Relaxed surfaces of BaGa2O4 (P-31m)

Miller indices refer to the conventional cell with roughly a = 5.3 Å, c = 8.7 Å. A slab's termination, or an adsorbate's site, needn't be the most stable one. Unless it was free, the lattice is the bulk crystal's, which may come from another functional.

A (0001) slab (8 Ba, 16 Ga and 32 O atoms), relaxed in r2SCAN:
56
Lattice="5.4152 0 0 0 9.3795 0 0 0 32.9076" pbc="T T F"
Ba 2.897 4.69 8.199
O 1.633 2.395 8.497
O 1.633 6.985 8.497
Ga 2.759 1.629 9.803
Ga 2.759 7.751 9.803
Ga 0.465 2.937 9.875
O 4.068 2.96 9.9
Ga 0.465 6.443 9.875
O 4.068 6.419 9.9
O 3.535 0 9.951
O 1.036 4.69 10.028
O 1.468 1.997 11.134
O 1.468 7.383 11.134
Ba 0.052 0 12.186
Ba 2.656 4.69 12.244
O 4.738 4.69 13.902
O 1.928 0 14.107
O 4.5 1.653 14.06
O 4.5 7.726 14.06
O 1.838 3.097 14.211
O 1.838 6.283 14.211
Ga 0.034 3.138 14.61
Ga 0.034 6.241 14.61
Ga 2.752 1.56 14.656
Ga 2.752 7.819 14.656
Ba 5.414 0 16.432
O 5.326 3.186 16.426
O 5.326 6.194 16.426
O 2.797 1.504 16.481
Ba 2.709 4.69 16.475
O 2.797 7.875 16.481
Ga 2.674 1.552 18.298
Ga 5.371 3.13 18.251
Ga 5.371 6.25 18.251
Ga 2.674 7.828 18.298
O 0.87 1.593 18.696
O 0.87 7.787 18.696
O 3.622 3.037 18.848
O 0.78 4.69 18.801
O 3.622 6.343 18.848
O 3.385 0 19.005
Ba 0.051 0 20.664
Ba 2.655 4.69 20.722
O 1.24 2.693 21.774
O 1.24 6.687 21.774
O 1.672 0 22.88
O 4.055 1.729 23.008
Ga 2.243 1.753 23.033
O 4.588 4.69 22.956
Ga 2.243 7.627 23.033
O 4.055 7.65 23.008
Ga 5.364 3.061 23.104
Ga 5.364 6.319 23.104
O 1.074 2.295 24.41
O 1.074 7.084 24.41
Ba 5.226 0 24.709

A (0001) slab (4 Ba, 8 Ga and 16 O atoms), relaxed in r2SCAN with the first 14 atoms held:
28
Lattice="5.4152 0 0 -2.7076 4.6897 0 0 0 31.0059" pbc="T T F"
Ga 2.708 1.563 12.098
Ga 0 3.126 12.098
O 3.512 0 12.65
O 0.952 1.648 12.65
O -1.756 3.041 12.65
Ba 0 0 14.552
O 1.903 0 16.454
O -0.952 1.648 16.454
O 1.756 3.041 16.454
Ga 2.708 1.563 17.007
Ga 0 3.126 17.007
Ba 0 0 18.829
O 2.708 1.563 18.829
O 0 3.126 18.829
O 1.848 0 8.048
O -0.924 1.6 8.048
O 1.784 3.089 8.048
Ga 2.708 1.563 8.375
Ga 0 3.126 8.375
Ba 0 0 10.026
O 2.708 1.563 10.277
O 0 3.126 10.277
Ga 2.708 1.563 20.634
Ga 0 3.126 20.634
O 3.517 0 21.242
O 0.949 1.644 21.242
O -1.758 3.046 21.242
Ba 0 0 22.96

A (11-24) slab (14 Ba, 28 Ga and 56 O atoms), relaxed in r2SCAN with the first 38 atoms held:
98
Lattice="9.3795 0 0 0 13.801 0 0 0 27.5472" pbc="T T F"
Ga 1.563 10.155 11.504
Ga 7.816 10.155 11.504
O 0 11.128 11.569
O 3.041 11.244 11.66
O 6.338 11.244 11.66
O 1.648 4.681 12.53
O 7.731 4.681 12.53
O 4.69 4.797 12.622
Ga 3.126 5.771 12.687
Ga 6.253 5.771 12.687
Ba 4.69 2.125 12.935
O 1.563 9.025 12.935
Ba 4.69 9.025 12.935
O 7.816 9.025 12.935
Ga 3.126 12.28 13.183
Ga 6.253 12.28 13.183
O 4.69 13.253 13.247
O 1.648 13.369 13.339
O 7.731 13.369 13.339
O 3.041 6.806 14.209
O 6.338 6.806 14.209
O 0 6.922 14.3
Ga 1.563 7.896 14.365
Ga 7.816 7.896 14.365
Ba 0 4.25 14.613
Ba 0 11.15 14.613
O 3.126 11.15 14.613
O 6.253 11.15 14.613
Ga 1.563 0.604 14.861
Ga 7.816 0.604 14.861
O 0 1.577 14.925
O 3.041 1.693 15.017
O 6.338 1.693 15.017
O 1.648 8.931 15.887
O 7.731 8.931 15.887
O 4.69 9.047 15.978
Ga 3.126 10.021 16.043
Ga 6.253 10.021 16.043
O 0.03 4.789 7.296
Ba 0.259 1.948 7.526
O 2.526 3.511 8.022
Ga 1.633 5.092 8.201
O 2.811 6.468 8.417
O 4.927 2.041 8.737
Ga 8.302 5.086 8.711
O 7.895 0.745 8.82
O 7.067 6.395 8.781
O 1.888 0.765 8.985
Ga 3.128 2.061 9.094
Ga 6.567 1.764 9.409
O 4.802 8.595 9.416
O 7.362 3.662 9.464
Ba 4.767 4.837 9.551
Ba 4.511 11.091 9.626
Ga 3.099 7.811 9.661
Ga 6.471 7.82 9.783
O 0.567 5.015 9.855
O 2.042 9.295 9.937
O 7.751 9.084 10.03
O 3.069 2.996 10.721
Ga 1.425 3.712 11.038
Ba 0 13.784 11.02
O 6.61 1.922 11.28
Ga 7.82 3.302 11.314
O 2.995 6.907 11.253
O 0.084 2.54 11.362
O 6.071 7.012 11.379
Ba 0.108 7.105 11.442
Ba 4.658 13.191 15.972
O 1.501 13.216 16.246
O 4.608 3.835 16.283
O 7.448 4.32 16.291
O 7.729 13.263 16.274
Ga 6.214 2.965 16.361
Ba 4.998 6.415 16.424
Ga 3.227 2.684 16.54
O 1.583 3.368 16.864
O 6.192 11.041 17.576
O 2.969 11.09 17.584
O 4.012 1.346 17.71
Ga 7.587 12.244 17.777
Ga 1.517 12.269 17.804
Ba 0.052 7.994 17.88
Ba 9.223 1.508 17.977
Ga 7.832 4.916 18.001
O 6.683 2.38 18.071
O 7.242 6.561 18.082
O 9.241 11.492 18.057
O 1.536 6.025 18.306
Ga 1.395 4.258 18.541
Ga 5.655 1.156 18.871
O 8.96 3.901 18.898
O 6.604 13.355 18.92
O 2.087 13.379 19.178
Ga 2.946 1.226 19.341
O 1.952 2.704 19.494
Ba 4.497 11.923 19.572
O 4.502 0.775 20.238

A (10-11) slab (12 Ba, 24 Ga and 48 O atoms), relaxed in r2SCAN with the first 30 atoms held:
84
Lattice="10.1239 0 0 -2.8966 10.4359 0 0 0 28.1367" pbc="T T F"
Ba 0.717 3.009 12.012
Ba -0.731 8.227 12.012
O 7.816 3.157 12.316
O 6.368 8.375 12.316
Ga 7.853 4.99 12.507
Ga 6.405 10.208 12.507
O 3.663 0.182 13.154
O 2.215 5.4 13.154
O 0.717 0.199 13.383
O -0.731 5.417 13.383
O 7.895 0.369 13.537
O 6.447 5.587 13.537
Ga 7.853 2.18 13.878
Ga 6.405 7.398 13.878
Ba 4.331 4.012 14.068
Ba 2.882 9.23 14.068
Ga 2.257 0.626 14.259
Ga 0.809 5.844 14.259
O 2.215 2.437 14.6
O 0.766 7.655 14.6
O 9.393 2.607 14.754
O 7.944 7.825 14.754
O 6.447 2.624 14.983
O 4.998 7.842 14.983
Ga 0.809 3.034 15.63
Ga -0.64 8.252 15.63
O 0.845 4.867 15.821
O -0.603 10.085 15.821
Ba 7.944 5.015 16.124
Ba 6.496 10.233 16.124
O 0.757 1.12 8.148
Ba 3.712 1.198 8.224
O -0.737 6.346 8.231
Ga 0.746 2.851 8.647
Ga -0.454 8.028 8.633
O 1.026 8.99 8.696
O 2.396 3.415 8.877
O 5.161 3.068 9.146
O -0.799 3.491 9.25
O -1.946 8.743 9.407
O 4.116 9.142 9.44
Ga 0.711 0.112 9.706
Ga -0.785 5.296 9.73
Ba 5.732 7.338 9.935
Ba 7.232 1.778 10.006
Ga 2.441 9.082 10.019
Ga 3.837 3.872 10.061
O 5.067 0.424 10.561
O 2.227 0.663 10.553
O 3.79 5.632 10.582
O 0.742 5.338 10.728
O 9.469 0.578 10.846
O 7.959 5.821 10.851
Ga 2.232 6.14 11.424
O 1.949 7.975 11.446
Ga 3.701 1.092 11.558
O 3.562 2.924 11.695
O 3.651 10.318 16.442
Ga 6.409 1.714 16.578
O 5.264 5.267 16.69
Ga 4.981 7.102 16.712
O 0.64 2.228 17.29
O -0.746 7.421 17.286
O 6.471 7.904 17.409
O 7.883 2.143 17.584
O 5.043 2.382 17.575
O 3.423 7.61 17.555
Ba 2.877 1.028 18.131
Ga 4.772 4.16 18.118
Ga 3.376 9.37 18.076
Ba 1.481 5.904 18.202
Ga -0.725 2.694 18.431
Ga -2.126 7.946 18.407
O 3.097 4.1 18.697
O -0.965 4.499 18.73
O -2.112 9.751 18.886
O 2.052 10.174 18.991
O 4.817 9.827 19.26
O 6.187 4.252 19.441
Ga 7.667 5.214 19.504
Ga 6.467 10.391 19.49
Ba 6.398 1.608 19.912
O 7.95 6.896 19.906
O 9.353 1.686 19.989

A (11-22) slab (10 Ba, 20 Ga and 40 O atoms), relaxed in r2SCAN with the first 24 atoms held:
70
Lattice="9.3795 0 0 0 10.1239 0 0 0 26.9005" pbc="T T F"
O 1.648 3.994 11.629
O 7.731 3.994 11.629
O 4.69 4.073 11.754
Ga 3.126 4.97 12.137
Ga 6.253 4.97 12.137
Ga 1.563 9.498 12.475
Ga 7.816 9.498 12.475
O 0 0.272 12.859
O 3.041 0.351 12.984
O 6.338 0.351 12.984
Ba 0 2.897 13.45
O 1.563 7.959 13.45
Ba 4.69 7.959 13.45
O 7.816 7.959 13.45
O 3.041 5.443 13.917
O 6.338 5.443 13.917
O 0 5.522 14.041
Ga 1.563 6.419 14.425
Ga 7.816 6.419 14.425
Ga 3.126 0.823 14.763
Ga 6.253 0.823 14.763
O 4.69 1.72 15.147
O 1.648 1.799 15.272
O 7.731 1.799 15.272
Ba 4.69 3.472 8.293
O 2.703 7.645 8.419
O 6.677 7.645 8.419
O 2.188 4.457 8.577
O 7.192 4.457 8.577
Ga 1.771 6.155 8.781
Ga 7.608 6.155 8.781
O 0 6.589 8.981
Ba 0 10.094 9.06
O 2.976 2.003 9.496
O 6.404 2.003 9.496
O 0 2.447 9.702
Ga 1.679 3.192 9.901
Ga 7.7 3.192 9.901
Ga 3.104 8.066 10.148
Ga 6.275 8.066 10.148
O 1.647 9.069 10.718
O 7.733 9.069 10.718
O 4.69 8.722 10.783
O 2.739 6.4 10.935
O 6.64 6.4 10.935
Ba 4.69 1.385 11.233
Ba 0 6.492 11.556
Ba 0 9.425 15.344
Ba 4.69 4.408 15.668
O 2.739 9.517 15.965
O 6.64 9.517 15.965
O 4.69 7.195 16.118
O 1.647 6.848 16.183
O 7.733 6.848 16.183
Ga 3.104 7.851 16.752
Ga 6.275 7.851 16.752
Ga 1.679 2.602 16.999
Ga 7.7 2.602 16.999
O 0 3.346 17.199
O 2.976 3.79 17.405
O 6.404 3.79 17.405
Ba 0 5.823 17.84
O 0 9.328 17.92
Ga 1.771 9.762 18.119
Ga 7.608 9.762 18.119
O 2.188 1.337 18.323
O 7.192 1.337 18.323
O 2.703 8.272 18.482
O 6.677 8.272 18.482
Ba 4.69 2.322 18.608
